Relaxed crystal structures

Lu3Hf2N5 (R-3m), relaxed in r2SCAN:
{"group": "R-3m", "cell": {"a": 3.271, "c": 40.321}, "sites": [["Lu", "3a", 0, 0, 0], ["Lu", "6c", 0, 0, 0.2004], ["Hf", "6c", 0, 0, 0.3996], ["N", "6c", 0, 0, 0.2983], ["N", "6c", 0, 0, 0.0973], ["N", "3b", 0, 0, 0.5]]}

LuHfN2 (Fd-3m), relaxed in r2SCAN:
{"group": "Fd-3m", "origin": 2, "cell": {"a": 9.226}, "sites": [["Hf", "16d", 0.5, 0.5, 0.5], ["Lu", "16c", 0, 0, 0], ["N", "32e", 0.2547, 0.2547, 0.2547]]}

ErHfN2 (R-3m), relaxed in r2SCAN:
{"group": "R-3m", "cell": {"a": 3.276, "c": 16.234}, "sites": [["Hf", "3a", 0, 0, 0], ["Er", "3b", 0, 0, 0.5], ["N", "6c", 0, 0, 0.2565]]}

ErHfN2 (Fd-3m), relaxed in r2SCAN:
{"group": "Fd-3m", "origin": 2, "cell": {"a": 9.301}, "sites": [["Hf", "16d", 0.5, 0.5, 0.5], ["Er", "16c", 0, 0, 0], ["N", "32e", 0.2564, 0.2564, 0.2564]]}

ErHfN2 (P63/mmc), relaxed in r2SCAN:
{"group": "P6_3/mmc", "cell": {"a": 3.247, "c": 11.048}, "sites": [["Er", "2a", 0, 0, 0], ["Hf", "2d", "2/3", "1/3", 0.25], ["N", "4f", "1/3", "2/3", 0.1289]]}

ErHfN2 (I41/amd), relaxed in r2SCAN:
{"group": "I4_1/amd", "origin": 1, "cell": {"a": 4.656, "c": 9.293}, "sites": [["Hf", "4a", 0, 0, 0], ["Er", "4b", 0, 0, 0.5], ["N", "8e", 0, 0, 0.2426]]}
